Relaxed structures from a DFT study of an N vacancy near the interface of Al2O3 on GaN(0001)

They can include metastable forms and reference structures, such as a clean host or a free molecule. Learned potentials proposed many of the starting structures, and made any amorphous part.

A periodic cell (Al52Ga75H4N74O79, charge -1), relaxed in r2SCAN:
284
Lattice="11.4785 0 0 -0.4415 11.47 0 -0.3313 -0.3754 23.6772" pbc="T T T"
N 0.799 10.134 0.04
N 8.662 2.554 0.137
N 2.487 4.022 0.082
N 6.534 0.146 0.246
N 0.288 1.732 0.215
N 10.888 4.852 0.182
N 4.774 6.256 0.192
N 6.98 8.482 0.17
N 3.906 9.364 0.202
N 1.698 7.078 0.276
N 10.116 7.941 0.302
N 9.132 10.93 0.303
Ga 5.133 1.454 0.655
Ga 2.132 2.21 0.703
Ga 7.189 3.902 0.698
Ga 4.308 4.469 0.737
Ga 10.415 3.07 0.805
Ga 1.192 5.267 0.822
Ga 6.833 6.474 0.825
Ga 3.523 7.554 0.829
Ga 5.693 9.77 0.832
Ga 2.547 10.634 0.751
Ga 10.951 11.364 0.807
Ga 8.273 0.788 0.862
Ga 9.45 6.157 0.882
Ga 0.384 8.401 0.851
Ga 8.681 9.088 0.898
N 5.191 1.438 2.659
N 2.115 2.202 2.679
N 4.318 4.473 2.713
N 2.556 10.623 2.718
N 8.294 0.697 2.79
N 10.504 2.982 2.753
N 7.41 3.716 2.75
N 1.246 5.265 2.763
N 6.565 6.761 2.788
N 3.458 7.555 2.771
N 0.382 8.343 2.791
N 8.74 9.093 2.826
N 5.667 9.841 2.772
N 10.961 11.38 2.752
N 9.666 6.033 2.861
Ga 3.442 0.939 3.341
Ga 5.653 3.209 3.347
Ga 4.793 6.258 3.347
Ga 6.514 0.178 3.363
Ga 0.356 1.704 3.364
Ga 8.731 2.484 3.4
Ga 2.564 3.976 3.361
Ga 10.967 4.755 3.42
Ga 7.88 5.487 3.414
Ga 1.692 7.046 3.404
Ga 10.087 7.819 3.424
Ga 6.976 8.545 3.406
Ga 3.885 9.35 3.373
Ga 0.81 10.123 3.411
Ga 9.183 10.886 3.4
N 6.527 0.175 5.322
N 3.435 0.931 5.308
N 0.359 1.687 5.329
N 5.65 3.214 5.316
N 2.553 3.977 5.329
N 4.771 6.279 5.32
N 3.878 9.351 5.331
N 8.757 2.458 5.363
N 10.965 4.736 5.382
N 7.868 5.506 5.369
N 1.677 7.037 5.359
N 10.081 7.816 5.378
N 6.98 8.581 5.362
N 0.797 10.106 5.359
N 9.194 10.878 5.356
Ga 4.326 4.493 5.931
Ga -0.079 -0.088 5.996
Ga 8.297 0.672 5.969
Ga 5.195 1.438 5.952
Ga 2.115 2.196 5.974
Ga 10.523 2.953 5.998
Ga 7.417 3.725 5.965
Ga 1.243 5.254 5.999
Ga 9.633 6.021 5.978
Ga 6.541 6.787 5.956
Ga 3.449 7.558 5.951
Ga 0.363 8.321 5.999
Ga 8.755 9.091 5.985
Ga 5.647 9.861 5.957
Ga 2.558 10.625 5.974
N 8.3 0.659 7.926
N 5.183 1.44 7.904
N 2.106 2.191 7.942
N 7.421 3.728 7.922
N 4.322 4.503 7.881
N 9.621 6.015 7.936
N 6.548 6.808 7.909
N 3.438 7.566 7.908
N 8.773 9.086 7.94
N 5.641 9.874 7.912
N 2.542 10.621 7.928
N -0.066 -0.104 7.957
N 10.529 2.942 7.963
N 1.23 5.252 7.977
N 0.36 8.307 7.956
Ga 8.745 2.441 8.545
Ga 5.641 3.224 8.507
Ga 2.582 3.968 8.545
Ga 4.777 6.292 8.491
Ga 6.984 8.609 8.518
Ga 3.873 9.356 8.538
Ga 6.52 0.193 8.557
Ga 3.431 0.922 8.582
Ga 0.359 1.659 8.632
Ga 10.916 4.741 8.584
Ga 7.852 5.521 8.557
Ga 1.69 7.049 8.578
Ga 10.076 7.783 8.588
Ga 0.8 10.078 8.615
Ga 9.202 10.874 8.582
N 5.633 3.244 10.437
N 4.786 6.312 10.418
N 6.496 0.241 10.507
N 3.404 0.914 10.539
N 8.746 2.444 10.486
N 2.608 3.963 10.509
N 7.819 5.526 10.525
N 10.076 7.748 10.545
N 6.993 8.66 10.454
N 3.86 9.369 10.482
N 9.223 10.882 10.532
N 0.352 1.625 10.63
N 10.883 4.736 10.564
N 1.705 7.022 10.567
N 0.808 10.013 10.582
Ga 7.396 3.711 11.042
Ga 1.233 5.207 10.998
Ga 10.482 2.919 11.137
Ga 4.381 4.549 11.068
Ga 6.516 6.862 11.068
Ga 3.495 7.582 11.082
Ga 8.779 9.104 11.087
Ga 5.638 9.917 11.062
Ga 8.286 0.662 11.18
Ga 5.152 1.507 11.161
Ga 2.129 2.201 11.199
Ga 0.346 8.23 11.25
Ga 2.544 10.603 11.206
Ga 9.541 6.014 11.27
Ga -0.505 11.263 11.299
H 8.319 0.612 12.715
O 1.123 5.017 12.831
O 6.578 7.38 12.836
O 4.792 1.899 12.942
O 7.31 3.35 12.864
O 4.772 4.766 12.921
O 3.884 7.512 12.887
O 9.071 8.965 12.919
O 5.335 10.004 12.879
O 1.829 2.435 13.039
O 10.399 2.988 13.078
O 9.033 6.136 13.13
O -0.251 10.699 13.097
O 2.554 10.828 13.092
O 0.23 7.846 13.16
Al 5.596 3.281 13.73
Al 8.138 7.674 13.654
Al 0.512 3.583 13.781
Al 5.293 8.391 13.804
Al 8.725 2.884 13.866
Al 4.037 6.071 13.908
Al 0.851 6.372 13.924
Al 4.163 10.906 13.939
Al 10.566 9.191 14.066
Al 1.131 11.124 14.303
Al 2.83 2.371 14.515
O 8.654 1.325 14.757
O -0.279 5.222 14.806
O 2.437 6.194 14.752
O 6.961 8.626 14.845
Al 9.349 5.736 14.9
O 5.529 0.466 15.026
O 4.106 3.553 14.977
O 4.249 9.424 14.971
O 8.961 4.022 15.143
O 5.079 6.862 15.063
O 9.655 7.635 15.085
O 3.042 0.726 15.22
O 0.423 0.778 15.172
O 6.646 2.954 15.205
O 0.71 9.614 15.229
O 9.437 10.245 15.213
Al 10.15 0.498 15.362
O 1.358 3.139 15.355
Al 7.02 1.166 15.6
O 7.524 5.945 15.65
Al 7.953 9.646 15.935
Al 6.499 7.325 16.123
Al 7.446 4.212 16.239
Al 4.493 0.839 16.515
Al 2.427 6.504 16.497
Al 0.623 1.972 16.637
Al -0.13 5.063 16.607
O 7.242 11.09 16.563
Al 4.285 3.94 16.694
Al 4.074 9.164 16.663
O 10.329 1.431 16.838
O 2.591 8.224 16.842
O 9.747 5.834 16.889
O 0.744 6.519 16.87
Al 0.974 9.097 16.889
Al 9.627 7.629 16.999
O 7.969 8.271 17.064
O 6.142 1.439 17.218
O 3.79 2.358 17.297
O 5.879 4.498 17.285
O 3.198 5.2 17.391
O 5.333 8.065 17.352
O 10.758 8.927 17.426
O -0.022 3.554 17.492
O 3.977 10.751 17.465
O 8.506 3.814 17.712
Al 9.556 2.456 18.01
Al 7.136 0.357 18.091
O 1.494 1.396 18.122
O 1.536 9.856 18.472
Al 9.082 5.377 18.567
O 8.484 1.196 18.746
O 9.672 7.216 18.944
Al 3.257 2.322 18.996
Al 5.82 4.64 19.073
Al 5.065 7.688 19.073
Al 10.255 9.339 19.109
Al 1.516 -0.019 19.209
O 2.092 3.699 19.34
O 8.655 10.13 19.347
O 5.898 10.78 19.266
O -0.659 11.052 19.305
Al 0.273 3.508 19.4
O 10.68 4.989 19.378
Al 2.911 5.325 19.39
O 4.633 6.014 19.36
O 3.729 8.812 19.418
Al 4.078 10.65 19.374
O 10.535 2.227 19.509
O 7.486 5.259 19.492
O 1.654 6.645 19.459
O 3.382 0.592 19.581
Al 9.833 0.528 19.704
O 4.775 3.308 19.662
Al 1.921 8.45 19.659
Al -0.23 6.679 19.802
O 6.503 8.068 19.949
Al 7.103 9.669 19.889
O 0.083 8.504 20.059
O 1.555 -0.278 21.122
O 6.714 2.125 21.266
O 0.483 3.705 21.318
O 3.081 5.126 21.297
Al 7.606 5.174 21.263
O 3.949 10.621 21.326
O 9.269 0.659 21.428
O 3.316 2.289 21.476
O 5.873 4.821 21.537
O 10.741 6.334 21.532
O 2.014 8.659 21.472
Al 5.213 2.946 21.557
O 8.889 3.949 21.586
Al 3.13 0.462 21.686
O 4.809 7.643 21.73
O 10.002 9.287 21.724
O 7.239 9.73 21.653
O 8.007 6.85 21.751
Al 0.454 9.609 21.787
Al 8.281 2.177 21.941
Al 2.196 3.667 21.88
Al 6.612 8.044 21.945
Al 10.561 4.574 22.004
Al 4.495 5.898 22.042
Al 3.643 9.002 22.031
Al 9.621 7.541 22.18
Al 8.741 10.498 22.17
H 6.242 -0.262 22.903
H -0.07 1.336 22.871
H 1.366 6.73 22.933
N 3.053 0.511 23.643
N 5.154 2.797 23.568

A periodic cell (Al52Ga75H4N74O79, net moment 1 μB), relaxed in r2SCAN:
284
Lattice="11.4785 0 0 -0.4415 11.47 0 -0.3313 -0.3754 23.6772" pbc="T T T"
N 0.794 10.113 0.042
N 8.674 2.559 0.134
N 2.501 4.012 0.077
N 6.537 0.149 0.238
N 0.301 1.713 0.204
N 10.923 4.818 0.152
N 4.753 6.257 0.193
N 6.977 8.461 0.179
N 3.908 9.363 0.195
N 1.688 7.073 0.265
N 10.071 7.883 0.311
N 9.13 10.92 0.3
Ga 5.152 1.473 0.666
Ga 2.138 2.202 0.704
Ga 7.256 3.9 0.733
Ga 2.548 10.634 0.75
Ga 10.439 3.046 0.795
Ga 4.296 4.463 0.752
Ga 1.21 5.257 0.815
Ga 6.656 6.559 0.837
Ga 3.497 7.569 0.833
Ga 0.36 8.382 0.849
Ga 5.685 9.781 0.835
Ga 10.953 11.353 0.806
Ga 8.276 0.784 0.859
Ga 9.514 6.064 0.861
Ga 8.678 9.088 0.905
N 5.188 1.446 2.66
N 2.11 2.205 2.675
N 10.5 2.982 2.741
N 7.399 3.735 2.732
N 4.307 4.485 2.718
N 2.547 10.626 2.713
N 10.954 11.381 2.747
N 8.287 0.705 2.784
N 1.233 5.268 2.755
N 9.637 6.032 2.823
N 6.542 6.781 2.79
N 3.444 7.562 2.768
N 0.365 8.341 2.783
N 8.728 9.098 2.825
N 5.657 9.851 2.769
Ga 3.435 0.942 3.342
Ga 6.508 0.187 3.367
Ga 0.352 1.704 3.365
Ga 8.727 2.491 3.393
Ga 5.639 3.216 3.351
Ga 2.551 3.978 3.366
Ga 10.954 4.756 3.413
Ga 7.859 5.503 3.414
Ga 4.768 6.268 3.37
Ga 1.679 7.048 3.405
Ga 10.072 7.821 3.418
Ga 6.963 8.565 3.421
Ga 3.875 9.358 3.378
Ga 0.802 10.123 3.41
Ga 9.178 10.894 3.403
N 6.52 0.181 5.319
N 3.428 0.936 5.304
N 0.35 1.692 5.324
N 8.746 2.468 5.348
N 5.644 3.221 5.31
N 2.543 3.982 5.327
N 4.761 6.286 5.326
N 3.871 9.356 5.329
N 10.952 4.745 5.366
N 7.857 5.515 5.357
N 1.668 7.042 5.353
N 10.069 7.816 5.366
N 6.971 8.589 5.365
N 0.789 10.108 5.353
N 9.187 10.884 5.352
Ga 4.317 4.497 5.936
Ga 11.393 -0.084 5.996
Ga 8.29 0.679 5.97
Ga 5.188 1.444 5.954
Ga 2.107 2.199 5.976
Ga 10.514 2.96 5.993
Ga 7.409 3.733 5.969
Ga 1.232 5.259 5.999
Ga 9.622 6.026 5.982
Ga 6.532 6.795 5.964
Ga 3.437 7.566 5.958
Ga 0.353 8.324 5.998
Ga 8.748 9.096 5.987
Ga 5.638 9.87 5.965
Ga 2.549 10.629 5.977
N 8.295 0.665 7.922
N 5.177 1.445 7.901
N 2.099 2.195 7.938
N 7.415 3.734 7.918
N 4.316 4.507 7.879
N 9.613 6.019 7.932
N 6.542 6.812 7.908
N 3.43 7.571 7.908
N 8.767 9.09 7.937
N 5.634 9.88 7.913
N 2.536 10.625 7.926
N -0.072 -0.1 7.952
N 10.523 2.947 7.953
N 1.223 5.256 7.97
N 0.353 8.311 7.951
Ga 8.74 2.446 8.546
Ga 5.635 3.228 8.51
Ga 2.575 3.972 8.544
Ga 4.77 6.297 8.494
Ga 6.979 8.615 8.521
Ga 3.867 9.361 8.542
Ga 6.515 0.199 8.56
Ga 3.425 0.926 8.582
Ga 0.352 1.663 8.63
Ga 10.909 4.745 8.584
Ga 7.846 5.525 8.561
Ga 1.682 7.054 8.579
Ga 10.07 7.787 8.59
Ga 0.794 10.082 8.615
Ga 9.197 10.878 8.584
N 5.63 3.246 10.437
N 4.781 6.316 10.417
N 6.492 0.246 10.508
N 3.4 0.917 10.536
N 8.744 2.448 10.482
N 2.604 3.967 10.505
N 7.815 5.53 10.524
N 10.072 7.752 10.543
N 6.99 8.663 10.454
N 3.857 9.372 10.482
N 9.219 10.886 10.531
N 0.347 1.628 10.624
N 10.88 4.74 10.56
N 1.701 7.025 10.563
N 0.803 10.016 10.58
Ga 7.393 3.714 11.043
Ga 1.23 5.21 10.997
Ga 10.48 2.922 11.136
Ga 4.378 4.552 11.068
Ga 6.512 6.865 11.07
Ga 3.492 7.585 11.085
Ga 8.775 9.108 11.09
Ga 5.634 9.921 11.063
Ga 8.283 0.667 11.18
Ga 5.146 1.51 11.164
Ga 2.124 2.204 11.193
Ga 0.342 8.234 11.249
Ga 2.54 10.606 11.205
Ga 9.538 6.018 11.269
Ga -0.509 11.266 11.3
H 8.32 0.623 12.716
O 1.128 5.019 12.829
O 6.577 7.382 12.837
O 4.781 1.906 12.946
O 7.313 3.348 12.863
O 4.779 4.77 12.915
O 3.883 7.512 12.888
O 9.072 8.965 12.92
O 5.335 10.005 12.879
O 1.828 2.433 13.032
O 10.403 2.989 13.075
O 9.035 6.137 13.127
O -0.251 10.702 13.098
O 2.554 10.828 13.089
O 0.231 7.848 13.157
Al 5.601 3.285 13.727
Al 8.138 7.673 13.653
Al 0.518 3.583 13.777
Al 5.293 8.393 13.804
Al 8.731 2.881 13.863
Al 4.04 6.07 13.907
Al 0.857 6.375 13.92
Al 4.163 10.908 13.938
Al 10.568 9.19 14.065
Al 1.134 11.12 14.301
Al 2.843 2.368 14.498
O 8.663 1.325 14.761
O -0.272 5.224 14.804
O 2.44 6.195 14.755
O 6.965 8.625 14.848
Al 9.357 5.736 14.894
O 5.541 0.461 15.023
O 4.107 3.563 14.967
O 4.248 9.425 14.972
O 8.968 4.021 15.14
O 5.08 6.86 15.067
O 9.662 7.632 15.087
O 3.055 0.725 15.214
O 0.434 0.773 15.181
O 6.649 2.953 15.203
O 0.718 9.611 15.23
O 9.445 10.243 15.218
O 1.367 3.137 15.35
Al 10.159 0.497 15.366
Al 7.029 1.165 15.596
O 7.534 5.946 15.65
Al 7.959 9.643 15.935
Al 6.504 7.323 16.12
Al 7.454 4.211 16.229
Al 4.503 0.837 16.505
Al 2.433 6.505 16.498
Al 0.635 1.975 16.635
Al -0.118 5.062 16.601
O 7.25 11.087 16.565
Al 4.287 3.945 16.68
Al 4.081 9.165 16.662
O 10.34 1.436 16.842
O 9.758 5.828 16.896
O 0.752 6.518 16.879
O 2.599 8.223 16.855
Al 0.982 9.096 16.889
Al 9.634 7.624 16.994
O 7.978 8.272 17.07
O 6.148 1.438 17.218
O 3.8 2.36 17.284
O 5.882 4.504 17.269
O 3.204 5.2 17.4
O 5.34 8.065 17.355
O 10.767 8.92 17.431
O 0.005 3.561 17.498
O 3.981 10.753 17.47
O 8.508 3.808 17.712
Al 9.547 2.443 18.014
Al 7.136 0.351 18.088
O 1.509 1.403 18.134
O 1.545 9.857 18.48
Al 9.091 5.369 18.567
O 8.485 1.182 18.755
Al 3.261 2.316 18.97
Al 5.825 4.634 19.047
O 9.681 7.207 18.954
Al 5.072 7.685 19.069
Al 10.265 9.333 19.107
Al 1.523 -0.02 19.216
O 5.905 10.774 19.268
O -0.649 11.047 19.312
Al 0.285 3.492 19.388
O 2.111 3.688 19.36
O 10.68 4.972 19.407
Al 2.919 5.321 19.383
O 4.645 6.01 19.375
O 3.738 8.808 19.433
O 8.668 10.121 19.38
Al 4.083 10.65 19.372
O 10.535 2.22 19.509
O 7.484 5.251 19.49
O 1.659 6.639 19.467
O 3.39 0.6 19.599
Al 9.84 0.52 19.707
O 4.789 3.31 19.663
Al 1.927 8.446 19.658
Al -0.223 6.672 19.804
Al 7.106 9.663 19.893
O 6.506 8.06 19.958
O 0.087 8.504 20.07
O 1.566 -0.278 21.135
O 6.713 2.108 21.288
O 0.501 3.674 21.315
O 3.086 5.125 21.303
Al 7.611 5.164 21.253
O 3.962 10.62 21.33
O 9.277 0.651 21.436
O 3.372 2.293 21.522
O 10.754 6.327 21.542
O 2.019 8.654 21.475
Al 5.225 2.954 21.555
O 8.891 3.936 21.581
O 5.887 4.815 21.577
Al 3.15 0.463 21.683
O 4.816 7.636 21.745
O 7.237 9.716 21.665
O 8.005 6.832 21.761
O 10.005 9.264 21.751
Al 0.46 9.6 21.782
Al 8.29 2.166 21.931
Al 2.214 3.656 21.868
Al 6.616 8.03 21.934
Al 10.576 4.555 21.966
Al 4.498 5.894 22.03
Al 3.649 9.001 22.02
Al 9.619 7.522 22.177
Al 8.744 10.484 22.163
H 6.238 -0.257 22.894
H -0.054 1.317 22.86
H 1.357 6.728 22.922
N 3.075 0.517 23.649
N 5.217 2.848 23.614

A periodic cell (Al52Ga75H4N74O79, charge +1), relaxed in r2SCAN:
284
Lattice="11.4785 0 0 -0.4415 11.47 0 -0.3313 -0.3754 23.6772" pbc="T T T"
N 0.785 10.092 0.042
N 8.708 2.523 0.119
N 2.507 4.022 0.071
N 10.886 4.814 0.131
N 6.537 0.175 0.23
N 0.32 1.706 0.192
N 4.789 6.265 0.208
N 6.972 8.517 0.173
N 3.905 9.366 0.188
N 1.685 7.067 0.251
N 10.014 7.819 0.313
N 9.142 10.914 0.289
Ga 5.163 1.5 0.679
Ga 2.15 2.207 0.703
Ga 2.544 10.636 0.748
Ga 10.463 3.023 0.788
Ga 7.343 3.803 0.754
Ga 4.294 4.475 0.769
Ga 1.198 5.255 0.802
Ga 3.487 7.58 0.834
Ga 0.336 8.358 0.843
Ga 5.666 9.824 0.836
Ga 10.961 11.35 0.805
Ga 8.286 0.759 0.859
Ga 9.505 6.013 0.878
Ga 6.593 6.723 0.867
Ga 8.679 9.106 0.907
N 5.181 1.456 2.663
N 2.104 2.212 2.671
N 10.491 2.983 2.729
N 7.387 3.747 2.719
N 4.294 4.498 2.724
N 1.212 5.272 2.74
N 2.536 10.63 2.708
N 10.947 11.384 2.742
N 8.28 0.71 2.78
N 9.598 6.026 2.804
N 6.522 6.798 2.797
N 3.429 7.57 2.763
N 0.343 8.338 2.771
N 8.715 9.106 2.821
N 5.645 9.864 2.766
Ga 3.425 0.945 3.345
Ga 6.5 0.197 3.377
Ga 0.348 1.705 3.367
Ga 8.723 2.491 3.398
Ga 5.62 3.222 3.358
Ga 2.534 3.984 3.369
Ga 10.938 4.754 3.411
Ga 7.83 5.511 3.428
Ga 4.743 6.278 3.387
Ga 1.662 7.051 3.402
Ga 10.052 7.824 3.418
Ga 6.951 8.591 3.438
Ga 3.863 9.366 3.383
Ga 0.79 10.122 3.407
Ga 9.173 10.901 3.411
N 6.51 0.188 5.321
N 3.417 0.941 5.301
N 0.339 1.698 5.319
N 8.731 2.475 5.343
N 5.634 3.229 5.308
N 2.53 3.989 5.323
N 4.748 6.294 5.33
N 1.655 7.047 5.345
N 3.86 9.362 5.328
N 0.776 10.11 5.345
N 10.935 4.754 5.354
N 7.839 5.521 5.356
N 10.053 7.815 5.357
N 6.958 8.598 5.369
N 9.175 10.889 5.352
Ga 4.304 4.503 5.942
Ga 11.383 -0.081 5.998
Ga 8.278 0.684 5.979
Ga 5.177 1.45 5.959
Ga 2.096 2.204 5.978
Ga 10.502 2.966 5.993
Ga 7.395 3.738 5.98
Ga 1.218 5.266 5.999
Ga 9.607 6.03 5.99
Ga 6.518 6.805 5.976
Ga 3.421 7.574 5.963
Ga 0.339 8.327 5.999
Ga 8.738 9.102 5.995
Ga 5.624 9.88 5.977
Ga 2.536 10.634 5.978
N -0.085 -0.097 7.947
N 8.282 0.671 7.927
N 5.167 1.451 7.901
N 2.088 2.199 7.934
N 10.51 2.954 7.946
N 7.403 3.739 7.922
N 4.308 4.513 7.879
N 9.601 6.023 7.932
N 6.532 6.82 7.912
N 3.418 7.577 7.906
N 0.34 8.314 7.946
N 8.756 9.095 7.938
N 5.624 9.889 7.919
N 2.523 10.628 7.923
N 1.21 5.263 7.963
Ga 5.622 3.231 8.519
Ga 2.564 3.979 8.54
Ga 4.759 6.304 8.498
Ga 6.969 8.623 8.531
Ga 3.855 9.366 8.546
Ga 6.501 0.209 8.575
Ga 3.415 0.928 8.581
Ga 0.338 1.666 8.624
Ga 8.731 2.452 8.552
Ga 10.899 4.75 8.587
Ga 7.834 5.532 8.569
Ga 1.671 7.059 8.582
Ga 10.059 7.792 8.594
Ga 0.781 10.085 8.616
Ga 9.186 10.884 8.591
N 5.618 3.247 10.447
N 4.773 6.324 10.417
N 6.473 0.261 10.526
N 3.39 0.917 10.532
N 8.737 2.454 10.485
N 2.597 3.973 10.495
N 7.806 5.535 10.529
N 10.062 7.756 10.543
N 6.979 8.672 10.46
N 3.848 9.377 10.482
N 9.208 10.891 10.536
N 0.331 1.629 10.609
N 10.874 4.745 10.56
N 1.695 7.03 10.562
N 0.79 10.019 10.577
Ga 7.386 3.718 11.044
Ga 1.225 5.215 10.998
Ga 10.476 2.927 11.139
Ga 4.369 4.562 11.068
Ga 6.502 6.872 11.077
Ga 3.484 7.592 11.091
Ga 8.766 9.114 11.097
Ga 5.622 9.929 11.073
Ga 8.273 0.675 11.19
Ga 5.116 1.522 11.184
Ga 2.107 2.206 11.162
Ga 0.334 8.236 11.249
Ga 2.528 10.605 11.203
Ga 9.532 6.022 11.27
Ga -0.517 11.27 11.304
H 8.316 0.629 12.724
O 1.144 5.013 12.829
O 6.577 7.388 12.842
O 7.313 3.335 12.861
O 4.805 4.797 12.904
O 3.887 7.522 12.893
O 9.073 8.969 12.926
O 5.322 10.015 12.887
O 4.691 1.972 12.973
O 1.827 2.411 12.994
O 10.419 2.992 13.077
O 9.039 6.141 13.128
O -0.251 10.705 13.103
O 2.55 10.814 13.081
O 0.231 7.842 13.15
Al 5.614 3.318 13.731
Al 8.14 7.675 13.656
Al 0.556 3.562 13.77
Al 5.296 8.405 13.807
Al 8.746 2.885 13.863
Al 4.055 6.077 13.906
Al 0.872 6.375 13.914
Al 4.144 10.909 13.961
Al 10.574 9.189 14.068
Al 1.142 11.101 14.303
Al 2.942 2.341 14.387
O 8.691 1.332 14.767
O -0.25 5.237 14.815
O 2.455 6.198 14.752
Al 9.378 5.741 14.889
O 6.972 8.632 14.851
O 5.574 0.47 15.001
O 4.129 3.595 14.953
O 4.256 9.432 14.985
O 8.973 4.035 15.134
O 5.085 6.868 15.078
O 9.664 7.637 15.089
O 3.114 0.705 15.175
O 0.473 0.752 15.211
O 6.665 2.959 15.198
O 0.728 9.581 15.225
O 9.463 10.255 15.227
O 1.436 3.11 15.307
Al 10.193 0.509 15.374
Al 7.054 1.173 15.586
O 7.551 5.962 15.663
Al 7.972 9.653 15.928
Al 6.513 7.335 16.123
Al 7.462 4.223 16.218
Al 4.531 0.847 16.488
Al 2.466 6.525 16.486
Al 0.69 2.011 16.614
Al -0.078 5.121 16.606
O 7.262 11.093 16.564
Al 4.277 3.956 16.663
Al 4.105 9.183 16.674
O 10.377 1.507 16.822
O 0.768 6.614 16.844
O 9.784 5.839 16.909
O 2.643 8.229 16.873
Al 0.985 9.027 16.877
Al 9.63 7.634 16.989
O 7.985 8.291 17.078
O 6.166 1.451 17.209
O 5.877 4.514 17.249
O 3.815 2.364 17.267
O 3.19 5.202 17.408
O 5.36 8.079 17.366
O 10.764 8.922 17.433
O 0.123 3.626 17.492
O 4.002 10.773 17.479
O 8.516 3.818 17.709
Al 9.525 2.436 18.008
Al 7.136 0.349 18.078
O 1.54 1.427 18.148
O 1.549 9.843 18.474
Al 9.103 5.373 18.565
O 8.494 1.17 18.75
Al 3.252 2.306 18.937
Al 5.826 4.635 19.016
O 9.683 7.203 18.973
Al 5.082 7.688 19.069
Al 10.284 9.343 19.099
Al 1.543 -0.025 19.206
O 5.92 10.775 19.27
O -0.629 11.058 19.304
Al 0.306 3.494 19.366
O 2.14 3.683 19.41
O 10.681 4.966 19.434
Al 2.928 5.328 19.384
O 4.654 6.012 19.379
O 8.694 10.125 19.405
Al 4.101 10.657 19.377
O 10.54 2.235 19.483
O 7.48 5.254 19.478
O 1.656 6.638 19.466
O 3.753 8.813 19.452
O 3.402 0.608 19.616
Al 9.86 0.525 19.698
O 4.807 3.312 19.659
Al 1.937 8.447 19.653
Al -0.222 6.678 19.813
Al 7.123 9.663 19.884
O 6.517 8.061 19.966
O 0.091 8.511 20.081
O 1.581 -0.283 21.142
Al 7.607 5.159 21.231
O 6.714 2.089 21.308
O 0.508 3.657 21.322
O 3.095 5.142 21.319
O 3.98 10.624 21.338
O 9.301 0.654 21.43
Al 5.239 2.965 21.531
O 2.027 8.644 21.475
O 3.423 2.302 21.567
O 8.883 3.932 21.573
O 5.9 4.809 21.604
O 10.758 6.327 21.552
Al 3.169 0.467 21.679
O 7.245 9.722 21.66
Al 2.23 3.656 21.846
O 7.993 6.815 21.781
O 4.827 7.635 21.756
O 10.009 9.245 21.774
Al 0.469 9.59 21.774
Al 8.304 2.153 21.912
Al 10.576 4.546 21.926
Al 6.619 8.041 21.917
Al 4.516 5.895 22.029
Al 3.656 9.002 22.008
Al 8.757 10.482 22.148
Al 9.609 7.513 22.169
H -0.034 1.311 22.848
H 6.233 -0.233 22.886
H 1.358 6.727 22.908
N 3.093 0.527 23.654
N 5.28 2.908 23.658
